Relaxed point defects in Sr2CN2F2 (Cmce)

Each is one defect in a periodic cell, named by the atoms that it adds and removes. Nearby atoms may have rearranged, and its site needn't be the most stable one. Unless it was free, the lattice is the bulk crystal's, which may come from another functional.

One C vacancy (C11F24N24Sr24, charge -3, atomic moments summing to 0.7 μB), loosely relaxed in r2SCAN+rVV10:
83
Lattice="0 0 11.5502 -6.1706 -8.6695 5.7751 6.1706 -8.6695 5.7751" pbc="T T T"
N 0.002 -1.976 1.971
C 0 -2.848 2.845
N -0.002 -3.724 3.718
F -3.07 -4.363 4.341
F 3.07 -4.362 4.339
N -0.003 -6.696 4.829
N -0.003 -0.894 4.919
C 0.001 -5.822 5.703
Sr -1.67 -8.669 5.776
Sr 1.67 -8.671 5.776
Sr -1.63 -2.859 5.849
Sr 1.63 -2.86 5.849
C 0 -0.01 5.78
N 0.004 -4.954 6.571
F -3.08 -10.066 7.226
F 3.08 -10.068 7.229
F -2.988 -7.173 7.206
F 2.984 -7.172 7.204
F -3.047 -4.297 7.216
F 3.046 -4.297 7.219
N 0 -7.773 7.793
N 0.001 -2.09 7.781
Sr -1.696 -11.561 8.675
Sr 1.695 -11.564 8.677
Sr -4.531 -8.564 8.659
C 0 -8.638 8.669
Sr 4.529 -8.562 8.658
Sr -1.624 -5.68 8.675
Sr 1.622 -5.681 8.677
C 0 -2.476 9.093
N -0.001 -9.508 9.544
N -0.003 -3.78 9.505
F -3.088 -10.147 10.135
F 3.089 -10.146 10.133
F -3.008 -7.239 10.092
F 3.007 -7.239 10.095
N 0.001 -1.477 10.064
N -0.003 -12.391 10.616
N -0.003 -6.655 10.702
C 0 -11.547 11.514
Sr -1.674 -8.67 11.549
Sr 1.675 -8.672 11.549
Sr -1.654 -2.881 11.482
Sr 1.656 -2.882 11.483
Sr -1.634 -14.453 11.64
Sr 1.633 -14.454 11.639
C 0 -5.788 11.579
N 0.003 -10.681 12.392
N 0.002 -4.942 12.476
N -0.002 -15.86 13.035
F -3.013 -10.1 13.004
F 3.014 -10.1 13.006
F -3.089 -7.193 12.965
F 3.088 -7.193 12.962
N 0.003 -13.558 13.592
N 0.001 -7.829 13.556
C 0 -14.863 14.013
Sr -1.611 -11.677 14.415
Sr 1.613 -11.677 14.417
Sr -4.507 -8.753 14.445
Sr 4.508 -8.751 14.444
C 0 -8.7 14.431
Sr -1.698 -5.777 14.424
Sr 1.698 -5.779 14.426
N -0.001 -15.258 15.325
N 0 -9.565 15.307
F -3.055 -13.044 15.882
F 3.055 -13.044 15.885
F -2.985 -10.17 15.895
F 2.988 -10.168 15.893
F -3.078 -7.269 15.874
F 3.078 -7.271 15.877
N -0.004 -12.382 16.531
Sr -1.616 -14.487 17.23
Sr 1.616 -14.488 17.229
C -0.001 -11.514 17.399
N 0.003 -16.466 18.192
N 0.003 -10.64 18.273
F -3.068 -12.979 18.76
F 3.068 -12.977 18.758
N 0.002 -13.619 19.378
C 0 -14.494 20.251
N -0.002 -15.366 21.126

One interstitial F atom (C12F25N24Sr24, charge -1), relaxed in r2SCAN+rVV10:
85
Lattice="0 0 11.5502 -6.1706 -8.6695 5.7751 6.1706 -8.6695 5.7751" pbc="T T T"
N 0.003 -2.043 2.026
C 0.021 -2.914 2.899
N 0.033 -3.782 3.775
F -3.093 -4.356 4.32
N -0.347 -6.643 4.901
N 0.038 -0.915 4.927
Sr -1.695 -8.666 5.778
Sr 1.729 -8.48 5.808
C -0.363 -5.78 5.779
F 2.043 -5.815 5.828
Sr 1.71 -3.063 5.772
Sr -1.703 -2.891 5.8
N -0.354 -4.917 6.657
F -3.104 -10.094 7.211
F 3.084 -10.072 7.236
F -3.083 -7.202 7.255
F 3.31 -7.302 7.361
N 0.048 -7.78 7.795
N 0.024 -2.054 7.777
Sr 1.727 -5.778 8.476
Sr -1.637 -11.517 8.618
Sr 1.672 -11.543 8.664
Sr -4.486 -8.692 8.681
Sr 4.552 -8.731 8.74
C 0.02 -8.649 8.67
Sr -1.694 -5.772 8.708
C 0.015 -2.918 8.658
N -0.013 -9.52 9.542
N 0.008 -3.783 9.537
F -2.909 -12.943 9.99
F -3.089 -10.168 10.119
F 3.059 -10.141 10.13
F -3.104 -7.269 10.13
F 3.072 -7.255 10.114
F 3.084 -4.375 10.09
N 0.051 -12.407 10.69
N -0.025 -6.656 10.69
N -0.001 -0.891 10.672
Sr 1.661 -2.938 11.549
Sr -1.72 -14.452 11.558
Sr 1.67 -14.453 11.558
C 0.028 -11.544 11.569
C -6.146 -8.701 11.56
Sr -1.686 -8.689 11.561
Sr 1.656 -8.627 11.566
C -0.018 -5.781 11.56
Sr -1.681 -2.866 11.56
N 0.085 -16.497 12.427
N 0.007 -10.674 12.446
N -0.014 -4.907 12.432
F 2.999 -12.95 13.026
F -3.09 -10.084 12.997
F 3.067 -10.073 13.003
F -3.11 -7.207 12.988
F 3.076 -7.186 13.014
F 3.07 -4.313 13.004
F -2.959 -12.846 13.091
N 0.002 -13.583 13.592
N 0.002 -7.78 13.581
Sr -4.507 -8.699 14.428
Sr 4.537 -8.71 14.404
Sr -1.703 -5.786 14.416
C 0.003 -14.459 14.458
Sr -1.628 -11.508 14.49
Sr 1.665 -11.53 14.475
C 0.015 -8.642 14.463
Sr 1.707 -5.79 14.612
N 0.008 -15.333 15.333
N 0.028 -9.502 15.348
F 3.21 -7.365 15.779
F 3.069 -13.024 15.911
F -3.099 -10.152 15.9
F 3.085 -10.132 15.9
F -3.166 -7.286 15.868
N 0.005 -12.414 16.474
Sr -1.704 -14.452 17.331
Sr 1.65 -14.452 17.332
C 0.018 -11.531 17.338
C -6.129 -8.69 17.325
N 0.007 -16.485 18.196
N 0.026 -10.652 18.2
F 3.063 -12.958 18.76
N 0.004 -13.57 19.338
C 0.002 -14.445 20.212
N 0.003 -15.319 21.079

One interstitial N atom (C12F24N25Sr24, charge +1), loosely relaxed in r2SCAN+rVV10:
85
Lattice="0 0 11.5502 -6.1706 -8.6695 5.7751 6.1706 -8.6695 5.7751" pbc="T T T"
N 0.002 -2.045 2.004
C -0.017 -2.909 2.885
N -0.034 -3.773 3.766
F 3.046 -4.415 4.305
N 0.022 -6.685 4.926
N 0.009 -0.821 4.858
Sr -4.191 -6.127 5.641
C 0.014 -5.81 5.795
Sr -1.689 -2.933 5.762
Sr 1.676 -2.918 5.762
N 0.004 -4.932 6.663
F -3.063 -10.149 7.223
F 3.116 -10.099 7.172
F 3.066 -7.26 7.21
F -3.023 -4.414 7.22
F 3.042 -4.313 7.232
F -2.949 -7.346 7.255
N -0.004 -2.02 7.749
N 0.061 -7.889 7.834
Sr 1.736 -11.526 8.592
Sr -4.467 -8.738 8.649
Sr 4.508 -8.71 8.627
Sr 1.69 -5.793 8.649
C 0.003 -2.888 8.629
Sr -1.717 -11.59 8.679
C 0.03 -8.773 8.691
Sr -1.628 -5.806 8.667
N 0.009 -3.753 9.508
N 0.002 -9.659 9.559
F 3.028 -13.068 10.056
F -3.067 -10.149 10.122
F 3.097 -10.146 10.082
F -3.145 -7.229 10.08
F 3.17 -7.231 10.083
F -3.088 -4.379 10.075
F 3.065 -4.364 10.133
N 0.016 -6.668 10.66
N -0.05 -0.858 10.655
N -0.425 -12.462 11.281
Sr -1.755 -14.602 11.487
Sr -1.715 -8.568 11.525
Sr 1.725 -8.602 11.507
C 0.01 -5.788 11.527
Sr -1.666 -2.895 11.494
Sr 1.638 -2.908 11.57
C 0.006 -0.015 11.553
C -0.212 -11.34 11.828
N 0.312 -13.367 12.216
N 0.002 -4.912 12.393
N 0.066 -16.508 12.454
N 0.008 -10.367 12.483
F 3.053 -10.119 12.946
F -3.074 -10.062 12.953
F -3.12 -7.159 12.961
F 3.094 -7.19 12.978
F 3.074 -4.32 13
N -0.298 -13.347 13.539
N -0.009 -7.749 13.597
C -0.127 -14.343 14.313
Sr 1.701 -11.607 14.393
Sr -4.517 -8.694 14.368
Sr 4.491 -8.711 14.375
C -0.011 -8.641 14.446
Sr -1.644 -5.769 14.378
Sr 1.652 -5.802 14.426
Sr -1.819 -11.472 14.515
N 0.013 -15.188 15.162
N -0.008 -9.554 15.281
F -2.877 -7.438 15.701
F 3.078 -10.186 15.817
F 3.063 -7.334 15.802
F -3.182 -10.127 15.933
N -0.014 -12.467 16.428
C -0.004 -17.281 17.272
Sr 1.678 -14.411 17.322
C 0.015 -11.595 17.302
Sr -1.591 -8.775 17.327
Sr 1.683 -8.713 17.28
Sr -1.694 -14.411 17.359
N -0.017 -16.397 18.138
N 0.041 -10.726 18.176
F 3.101 -12.964 18.723
N 0.015 -13.493 19.45
C 0.048 -14.416 20.272
N 0.076 -15.341 21.087

One interstitial N atom (C12F24N25Sr24, charge +3), loosely relaxed in r2SCAN+rVV10:
85
Lattice="0 0 11.5502 -6.1706 -8.6695 5.7751 6.1706 -8.6695 5.7751" pbc="T T T"
N -0.007 -2.046 2.021
C -0.018 -2.903 2.909
N -0.028 -3.761 3.798
F 3.117 -4.411 4.304
N -0.032 -6.667 4.947
N -0.012 -0.795 4.851
Sr 4.19 -6.161 5.584
Sr -4.303 -6.109 5.622
C 6.157 -8.657 5.8
C -0.015 -5.792 5.815
Sr -1.719 -2.921 5.773
Sr 1.703 -2.922 5.783
N 0.001 -4.91 6.683
F -3.1 -10.115 7.2
F 3.069 -10.114 7.18
F -3.04 -7.292 7.232
F 2.963 -7.318 7.229
N 0.008 -2.005 7.737
N -0.033 -7.902 7.869
Sr -1.748 -11.536 8.617
Sr 1.721 -11.517 8.593
Sr 4.461 -8.753 8.628
C -0.003 -2.869 8.625
Sr -4.474 -8.756 8.65
C -0.024 -8.784 8.728
Sr -1.703 -5.779 8.651
Sr 1.676 -5.776 8.659
N -0.014 -3.733 9.503
N -0.014 -9.669 9.603
F 2.964 -13.058 10.095
F -3.073 -10.151 10.129
F 3.062 -10.144 10.105
F -3.207 -7.201 10.077
F 3.227 -7.177 10.064
F -3.079 -4.349 10.117
F 3.055 -4.345 10.126
N 0.005 -6.638 10.643
N -0.007 -0.82 10.669
N -0.134 -12.501 11.361
Sr -1.736 -8.531 11.498
Sr 1.764 -8.513 11.474
C -0.009 -5.765 11.52
Sr -1.652 -2.891 11.553
Sr 1.628 -2.884 11.554
C 0.007 -11.336 11.918
N -0.127 -13.502 12.232
N -0.022 -4.899 12.395
N -0.022 -16.48 12.484
N 0.135 -10.328 12.501
F -2.922 -13.056 12.978
F 2.902 -13.037 12.964
F -3 -10.092 12.959
F 3.037 -10.075 12.954
F -3.117 -7.163 12.978
F 3.097 -7.143 12.973
F 3.038 -4.286 12.997
N 0.033 -13.225 13.524
N -0.043 -7.728 13.589
C 0.013 -14.286 14.303
Sr -4.508 -8.69 14.345
Sr 4.502 -8.686 14.342
C -0.038 -8.618 14.438
Sr -1.681 -5.754 14.409
Sr 1.609 -5.76 14.386
Sr -1.811 -11.464 14.583
Sr 1.81 -11.441 14.575
N 0.014 -15.127 15.124
N -0.031 -9.545 15.261
F -2.967 -7.385 15.74
F 2.863 -7.432 15.69
F -3.188 -10.105 15.914
F 3.173 -10.097 15.92
N -0.005 -12.473 16.4
C -0.009 -17.249 17.26
C -0.016 -11.602 17.281
Sr 1.588 -8.756 17.322
Sr -1.66 -8.731 17.33
Sr -1.707 -14.365 17.397
Sr 1.706 -14.382 17.389
N -0.007 -16.359 18.122
N -0.027 -10.737 18.156
F 3.1 -12.949 18.766
N -0.003 -13.467 19.471
C -0.021 -14.389 20.292
N -0.039 -15.314 21.111

One interstitial N atom (C12F24N25Sr24, charge -1), relaxed in r2SCAN+rVV10:
85
Lattice="0 0 11.5502 -6.1706 -8.6695 5.7751 6.1706 -8.6695 5.7751" pbc="T T T"
N 0.016 -2.016 2.006
C 0.012 -2.888 2.88
N 0.006 -3.759 3.751
F -3.093 -4.37 4.314
N 0.019 -0.895 4.912
N -0.169 -6.592 4.959
N 1.375 -6.081 5.47
C -6.137 -8.664 5.78
Sr -1.649 -8.661 5.789
Sr 1.737 -8.588 5.772
Sr 1.657 -2.991 5.752
Sr -1.701 -2.939 5.817
C 0.174 -5.655 5.903
N -0.261 -4.811 6.761
F -3.08 -10.086 7.215
F 3.108 -10.082 7.235
F -3.097 -7.206 7.23
F 3.231 -7.247 7.322
N 0.012 -7.802 7.799
N 0.054 -2.004 7.812
Sr -1.63 -11.525 8.637
Sr 1.655 -5.793 8.564
Sr -1.705 -5.734 8.639
Sr 1.689 -11.555 8.667
Sr -4.484 -8.674 8.668
C 0.01 -8.668 8.674
Sr 4.53 -8.696 8.712
C 0.028 -2.869 8.691
N 0.007 -9.539 9.55
N 0 -3.727 9.576
F -2.939 -12.957 10.026
F -3.085 -10.15 10.101
F 3.087 -10.15 10.122
F -3.089 -7.256 10.114
F 3.079 -7.26 10.116
F 3.072 -4.384 10.076
N 0.044 -12.426 10.679
N -0.004 -6.645 10.674
N 0.029 -0.865 10.68
Sr -1.738 -14.477 11.523
C -6.141 -8.682 11.547
C 0.004 -5.775 11.549
Sr -1.664 -2.873 11.545
Sr 1.683 -2.906 11.541
Sr 1.671 -14.453 11.551
C 0.019 -11.56 11.554
Sr -1.678 -8.679 11.55
Sr 1.674 -8.659 11.557
N 0.04 -16.467 12.431
N -0.008 -10.689 12.43
N 0.009 -4.905 12.424
F -3.076 -12.973 12.99
F 2.947 -12.947 13.02
F -3.087 -10.101 12.973
F 3.073 -10.089 13
F -3.073 -7.19 12.991
F 3.114 -7.204 12.98
N -0.052 -13.583 13.569
N 0.017 -7.793 13.565
C -0.02 -14.453 14.441
Sr -1.689 -11.562 14.424
Sr -4.46 -8.68 14.436
C 0.009 -8.658 14.446
Sr 4.564 -8.726 14.382
Sr -1.651 -5.762 14.431
Sr 1.647 -11.531 14.466
Sr 1.73 -5.791 14.508
N 0.015 -15.322 15.319
N 0.002 -9.528 15.321
F 3.287 -7.376 15.79
F 3.064 -13.016 15.899
F -3.07 -10.154 15.888
F 3.106 -10.159 15.873
F -3.059 -7.258 15.88
N -0.023 -12.422 16.452
Sr -1.686 -14.449 17.31
Sr 1.679 -14.449 17.33
C 0.006 -11.549 17.324
N 0.037 -16.467 18.183
N 0.034 -10.678 18.196
F -3.065 -12.966 18.758
F 3.091 -12.958 18.757
N 0.011 -13.573 19.325
C 0.038 -14.446 20.198
N 0.067 -15.32 21.067

One interstitial N atom (C12F24N25Sr24, charge -3), loosely relaxed in r2SCAN+rVV10:
85
Lattice="0 0 11.5502 -6.1706 -8.6695 5.7751 6.1706 -8.6695 5.7751" pbc="T T T"
N 0.024 -2.009 1.984
C 0.009 -2.884 2.857
N -0.012 -3.749 3.727
N -0.275 -6.638 4.901
N 0.021 -0.914 4.908
Sr -1.649 -8.505 5.741
Sr 1.67 -8.387 5.755
C 0.362 -5.779 5.774
N 1.733 -5.78 5.773
Sr 1.676 -3.179 5.795
Sr -1.651 -3.057 5.812
N -0.269 -4.921 6.65
F -3.088 -10.05 7.189
F 3.085 -10.084 7.228
F -3.165 -7.195 7.251
F 3.289 -7.308 7.401
N -0.007 -7.812 7.822
N 0.045 -2.018 7.797
Sr 1.664 -5.715 8.371
Sr -1.639 -11.486 8.588
Sr 1.681 -11.545 8.649
Sr -1.65 -5.743 8.551
Sr -4.488 -8.686 8.673
C 0.01 -8.677 8.692
Sr 4.53 -8.741 8.732
C 0.017 -2.881 8.678
N 0.022 -9.553 9.565
N -0.012 -3.724 9.576
F -2.884 -12.919 9.919
F 3.006 -13.038 10.074
F -3.089 -10.15 10.096
F 3.08 -10.181 10.135
F -3.101 -7.267 10.113
F 3.103 -7.28 10.145
F -3.091 -4.366 10.104
F 3.084 -4.362 10.08
N 0.024 -12.422 10.665
N -0.028 -6.659 10.681
N 0.014 -0.864 10.667
Sr -1.887 -14.447 11.55
C 0.02 -11.565 11.549
C -6.143 -8.701 11.539
Sr -1.686 -8.682 11.54
C -0.024 -5.781 11.549
Sr 1.674 -2.921 11.544
Sr 1.601 -14.452 11.551
Sr 1.674 -8.644 11.56
Sr -1.685 -2.879 11.561
N 0.031 -16.479 12.43
N 0.018 -10.699 12.429
N -0.023 -4.903 12.417
F 2.924 -12.953 13.006
F -3.055 -10.066 13.005
F 3.083 -10.115 12.971
F -3.089 -7.192 12.996
F 3.084 -7.201 13.012
F -2.87 -12.801 13.106
N -0.01 -7.838 13.524
N 0.004 -13.578 13.603
Sr -4.496 -8.705 14.404
C 0.015 -8.682 14.421
Sr 4.551 -8.748 14.35
C 0.004 -14.456 14.463
Sr -1.616 -11.483 14.517
Sr 1.67 -11.526 14.467
Sr -1.65 -5.824 14.544
Sr 1.66 -5.848 14.719
N 0.009 -15.335 15.334
N 0.039 -9.545 15.303
F 3.298 -7.43 15.769
F 3.112 -10.165 15.869
F -3.09 -10.121 15.907
F -3.253 -7.279 15.869
N 0.027 -12.42 16.475
Sr -1.713 -14.451 17.327
Sr 1.688 -14.451 17.323
C 0.027 -11.531 17.335
C -6.149 -8.667 17.322
N 0.032 -16.48 18.173
N 0.023 -10.649 18.191
F -3.063 -12.95 18.732
F 3.067 -12.961 18.76
N 0.012 -13.566 19.315
C 0.004 -14.445 20.187
N 0 -15.323 21.047

One interstitial N atom (C12F24N25Sr24, charge +2, atomic moments summing to 0.7 μB), loosely relaxed in r2SCAN+rVV10:
85
Lattice="0 0 11.5502 -6.1706 -8.6695 5.7751 6.1706 -8.6695 5.7751" pbc="T T T"
C 0 -0.016 0.012
N 0.005 -2.054 2.008
C -0.001 -2.913 2.894
N -0.006 -3.771 3.781
F -3.136 -4.408 4.293
F 3.128 -4.409 4.289
N 0 -0.809 4.848
N -0.002 -6.681 4.932
Sr -4.255 -6.114 5.608
Sr 4.243 -6.118 5.601
C -0.001 -5.807 5.801
Sr -1.695 -2.933 5.774
Sr 1.692 -2.932 5.774
N 0.001 -4.927 6.67
F -3.085 -10.126 7.189
F 3.087 -10.126 7.188
F -3.004 -7.31 7.222
F 3 -7.311 7.218
N 0.001 -2.017 7.734
N 0.001 -7.901 7.848
Sr -1.726 -11.54 8.615
Sr 1.727 -11.539 8.613
Sr -4.474 -8.748 8.635
Sr 4.478 -8.746 8.63
Sr -1.675 -5.784 8.645
Sr 1.676 -5.786 8.645
C 0 -2.881 8.62
C 0 -8.784 8.706
N -0.001 -3.745 9.498
N -0.001 -9.67 9.577
F -3.075 -10.159 10.108
F 3.079 -10.156 10.104
F -3.181 -7.213 10.067
F 3.188 -7.212 10.068
F -3.073 -4.36 10.107
F 3.071 -4.359 10.106
N 0.002 -6.656 10.641
N -0.001 -0.845 10.651
N -0.013 -12.536 11.352
Sr -1.732 -8.559 11.497
Sr 1.737 -8.559 11.493
C 0.001 -5.782 11.515
Sr -1.637 -2.9 11.536
Sr 1.636 -2.901 11.537
C 0 -11.385 11.907
N -0.01 -13.577 12.248
N 0 -4.912 12.387
N 0.001 -16.516 12.474
N 0.013 -10.348 12.475
F -3.043 -10.093 12.947
F 3.046 -10.094 12.949
F -2.966 -13.051 12.959
F 2.963 -13.048 12.959
F -3.108 -7.169 12.969
F 3.105 -7.166 12.967
N 0.002 -13.248 13.585
N -0.002 -7.741 13.59
Sr -4.508 -8.709 14.348
Sr 4.508 -8.707 14.345
C 0.004 -14.289 14.36
C -0.002 -8.633 14.436
Sr -1.637 -5.775 14.39
Sr 1.63 -5.777 14.388
Sr -1.798 -11.473 14.535
Sr 1.799 -11.471 14.536
N 0.008 -15.166 15.158
N -0.002 -9.557 15.262
F -2.928 -7.413 15.71
F 2.921 -7.418 15.708
F -3.166 -10.123 15.909
F 3.167 -10.121 15.906
N -0.002 -12.474 16.419
C 0 -17.267 17.26
C 0 -11.602 17.295
Sr -1.625 -8.743 17.313
Sr 1.622 -8.748 17.311
Sr -1.701 -14.397 17.365
Sr 1.704 -14.399 17.364
N 0.001 -16.379 18.123
N 0.002 -10.733 18.168
F -3.107 -12.968 18.758
F 3.106 -12.966 18.755
N 0.002 -13.483 19.463
C -0.001 -14.409 20.279
N -0.005 -15.339 21.092

One interstitial N atom (C12F24N25Sr24, charge -2, atomic moments summing to 0.7 μB), loosely relaxed in r2SCAN+rVV10:
85
Lattice="0 0 11.5502 -6.1706 -8.6695 5.7751 6.1706 -8.6695 5.7751" pbc="T T T"
N 0.017 -2.016 1.986
C 0.012 -2.888 2.86
N 0.003 -3.754 3.733
N -0.28 -6.631 4.91
N 0.028 -0.912 4.914
Sr -1.67 -8.56 5.755
Sr 1.699 -8.48 5.787
C 0.313 -5.78 5.775
N 1.657 -5.781 5.773
Sr 1.697 -3.083 5.762
Sr -1.671 -2.999 5.796
N -0.281 -4.931 6.639
F -3.087 -10.067 7.188
F 3.089 -10.082 7.224
F -3.143 -7.195 7.245
F 3.285 -7.294 7.369
N 0.008 -7.807 7.815
N 0.035 -2.031 7.785
Sr 1.691 -5.768 8.481
Sr -1.636 -11.493 8.597
Sr -1.67 -5.758 8.595
Sr 1.687 -11.548 8.661
Sr -4.483 -8.686 8.669
C 0.013 -8.673 8.688
Sr 4.535 -8.735 8.729
C 0.018 -2.896 8.665
N 0.015 -9.545 9.562
N 0.001 -3.75 9.554
F -2.887 -12.936 9.951
F 3.03 -13.041 10.081
F -3.082 -10.152 10.104
F 3.086 -10.165 10.134
F -3.088 -7.261 10.112
F 3.089 -7.266 10.128
F -3.083 -4.361 10.108
F 3.089 -4.366 10.085
N 0.027 -12.421 10.677
N -0.012 -6.655 10.678
N 0.005 -0.871 10.661
C -6.145 -8.7 11.548
Sr -1.676 -8.679 11.545
Sr 1.671 -2.917 11.539
Sr 1.635 -14.45 11.55
Sr -1.843 -14.448 11.55
C 0.018 -11.56 11.557
Sr 1.675 -8.65 11.557
C -0.009 -5.781 11.55
Sr -1.673 -2.882 11.552
N 0.034 -16.48 12.42
N 0.01 -10.692 12.436
N -0.008 -4.907 12.422
F 2.963 -12.953 13.011
F -3.074 -10.08 12.991
F 3.087 -10.099 12.988
F -3.083 -7.199 12.995
F 3.087 -7.195 13.011
F -2.932 -12.846 13.088
N 0.003 -7.812 13.544
N -0.011 -13.581 13.586
Sr -4.497 -8.7 14.41
C 0.016 -8.665 14.434
Sr 4.541 -8.729 14.382
C -0.004 -14.456 14.451
Sr -1.633 -11.502 14.487
Sr 1.676 -11.535 14.464
Sr -1.668 -5.801 14.501
Sr 1.689 -5.795 14.617
N 0.006 -15.331 15.326
N 0.029 -9.531 15.314
F 3.241 -7.387 15.787
F -3.084 -10.134 15.891
F 3.096 -10.148 15.883
F -3.209 -7.28 15.859
N 0.017 -12.417 16.464
Sr -1.7 -14.451 17.322
Sr 1.68 -14.452 17.322
C 0.026 -11.531 17.326
C -6.152 -8.671 17.315
N 0.021 -16.483 18.184
N 0.032 -10.65 18.186
F -3.079 -12.966 18.749
F 3.081 -12.969 18.757
N 0.009 -13.57 19.322
C -0.003 -14.445 20.196
N -0.012 -15.32 21.061

One interstitial Sr atom (C12F24N24Sr25, charge +2), loosely relaxed in r2SCAN+rVV10:
85
Lattice="0 0 11.5502 -6.1706 -8.6695 5.7751 6.1706 -8.6695 5.7751" pbc="T T T"
N -0.181 -1.97 1.966
C -0.113 -2.844 2.841
N -0.04 -3.714 3.714
F -3.093 -4.352 4.306
F 3.013 -4.298 4.321
N -0.124 -6.637 4.914
N -0.001 -0.881 4.922
Sr -1.703 -2.943 5.747
C -5.499 -8.704 5.841
Sr 1.333 -8.655 5.779
Sr -1.825 -8.65 5.783
C -0.056 -5.757 5.779
Sr 1.61 -2.843 5.785
N 0.013 -4.88 6.643
F 3.121 -9.926 7.064
F 3.333 -7.113 7.169
F -3.134 -10.099 7.254
F -3.013 -7.152 7.264
N 0.042 -7.771 7.797
N -0.089 -1.978 7.815
Sr 1.652 -11.559 8.653
Sr -1.689 -11.521 8.661
C 0.001 -8.65 8.665
Sr -1.659 -5.769 8.677
Sr 1.683 -5.753 8.653
C -0.05 -2.854 8.685
Sr -4.417 -8.656 8.761
Sr 4.511 -8.681 8.897
N -0.04 -9.526 9.53
N -0.003 -3.734 9.548
F 3.05 -10.153 10.088
F -3.074 -7.214 10.15
F 3.046 -7.237 10.106
F 3.112 -4.372 10.081
F -3.072 -10.155 10.155
N 0.074 -12.364 10.659
N -0.004 -6.646 10.659
N 0.503 -0.886 10.743
C -6.149 -8.655 11.542
Sr 1.581 -8.657 11.492
C 0.011 -5.799 11.55
Sr 1.734 -14.377 11.589
Sr -1.663 -13.989 11.591
C 0.03 -11.505 11.55
Sr -1.706 -8.654 11.573
Sr -1.643 -3.156 11.569
Sr 1.747 -2.974 11.556
N -0.03 -10.665 12.444
N 0.019 -4.941 12.44
N 0.489 -16.494 12.46
F 2.977 -10.124 12.879
F 2.991 -7.144 12.882
F 3.106 -12.953 13.024
F -3.156 -12.867 13.043
F -3.099 -10.082 12.99
F -3.096 -7.18 12.995
N -0.009 -13.564 13.569
N -0.024 -7.801 13.574
Sr 4.417 -8.654 14.005
C -0.027 -14.45 14.431
Sr -4.471 -8.685 14.387
C 0.01 -8.671 14.443
Sr 1.622 -5.745 14.427
Sr 1.69 -11.564 14.452
Sr -1.659 -11.513 14.467
Sr -1.706 -5.8 14.451
N -0.037 -15.328 15.296
N 0.04 -9.548 15.316
F 3.37 -10.148 15.807
F 2.903 -7.353 15.827
F 3.049 -13.054 15.885
F -3.02 -10.161 15.875
F -3.189 -7.228 15.87
N 0.013 -12.447 16.483
Sr 4.461 -8.501 17.144
Sr 1.65 -14.456 17.342
Sr -1.682 -14.402 17.306
C -0.018 -11.575 17.352
N 0.026 -16.43 18.166
N -0.047 -10.697 18.222
F -3.051 -12.994 18.801
F 3.036 -12.98 18.783
N -0.047 -13.69 19.474
C -0.215 -14.551 20.338
N -0.377 -15.424 21.212

One interstitial Sr atom (C12F24N24Sr25, charge +1, atomic moments summing to 0.5 μB), loosely relaxed in r2SCAN+rVV10:
85
Lattice="0 0 11.5502 -6.1706 -8.6695 5.7751 6.1706 -8.6695 5.7751" pbc="T T T"
N -0.136 -2.018 2.014
C -0.087 -2.889 2.886
N -0.032 -3.761 3.759
F -3.103 -4.369 4.306
F 3.029 -4.321 4.345
N -0.106 -6.642 4.912
N 0.004 -0.872 4.909
Sr -1.706 -2.948 5.734
Sr -1.834 -8.643 5.784
Sr 1.39 -8.648 5.777
C -0.051 -5.767 5.781
Sr 1.608 -2.841 5.787
C -5.399 -8.734 5.907
N 0.003 -4.894 6.65
F 3.172 -9.929 7.067
F 3.162 -7.12 7.12
F -2.996 -10.15 7.307
F -3.004 -7.144 7.261
N 0.007 -7.783 7.796
N -0.111 -1.999 7.793
Sr 1.687 -11.554 8.646
Sr -1.647 -11.562 8.703
Sr -4.419 -8.671 8.664
C -0.012 -8.66 8.664
Sr -1.662 -5.763 8.679
Sr 1.665 -5.748 8.658
C -0.059 -2.868 8.67
Sr 4.553 -8.648 8.827
N -0.028 -9.535 9.532
N -0.002 -3.747 9.532
F 3.082 -10.132 10.065
F -3.081 -7.228 10.13
F 3.063 -7.226 10.083
F -3.112 -4.376 10.113
F 3.096 -4.357 10.101
F -3.074 -10.165 10.153
N 0.086 -12.385 10.676
N -0.012 -6.645 10.663
N 0.367 -0.887 10.754
C -6.152 -8.654 11.538
Sr 1.587 -8.655 11.473
C 0.01 -5.788 11.547
Sr -1.616 -3.078 11.539
Sr 1.7 -14.464 11.589
Sr -1.658 -14.041 11.636
C 0.026 -11.516 11.556
Sr -1.718 -8.663 11.576
Sr 1.738 -2.875 11.575
N -0.051 -10.662 12.436
N 0.023 -4.924 12.429
N 0.303 -16.484 12.488
F 2.966 -10.138 12.869
F 2.993 -7.148 12.865
F 3.084 -12.967 13.014
F -3.123 -10.071 13.006
F -3.11 -7.185 13
F -3.156 -12.866 13.056
N -0.018 -13.543 13.598
N -0.019 -7.796 13.565
Sr 4.406 -8.671 14.021
C -0.002 -8.663 14.439
Sr -1.698 -5.794 14.436
Sr 1.638 -5.744 14.422
C -0.021 -14.429 14.46
Sr 1.674 -11.566 14.455
Sr -1.672 -11.506 14.47
Sr -4.507 -8.694 14.468
N -0.022 -15.298 15.332
N 0.011 -9.535 15.316
F 3.225 -10.133 15.824
F 2.903 -7.35 15.767
F -3.138 -7.202 15.833
F -3.013 -10.155 15.88
N 0.002 -12.434 16.481
Sr 4.517 -8.465 17.097
Sr 1.655 -14.454 17.343
Sr -1.679 -14.4 17.314
C 0.009 -11.566 17.356
N 0.014 -16.438 18.173
N 0.016 -10.696 18.232
F -3.047 -12.985 18.809
F 3.074 -12.963 18.763
N -0.001 -13.662 19.44
C -0.188 -14.521 20.303
N -0.369 -15.388 21.174
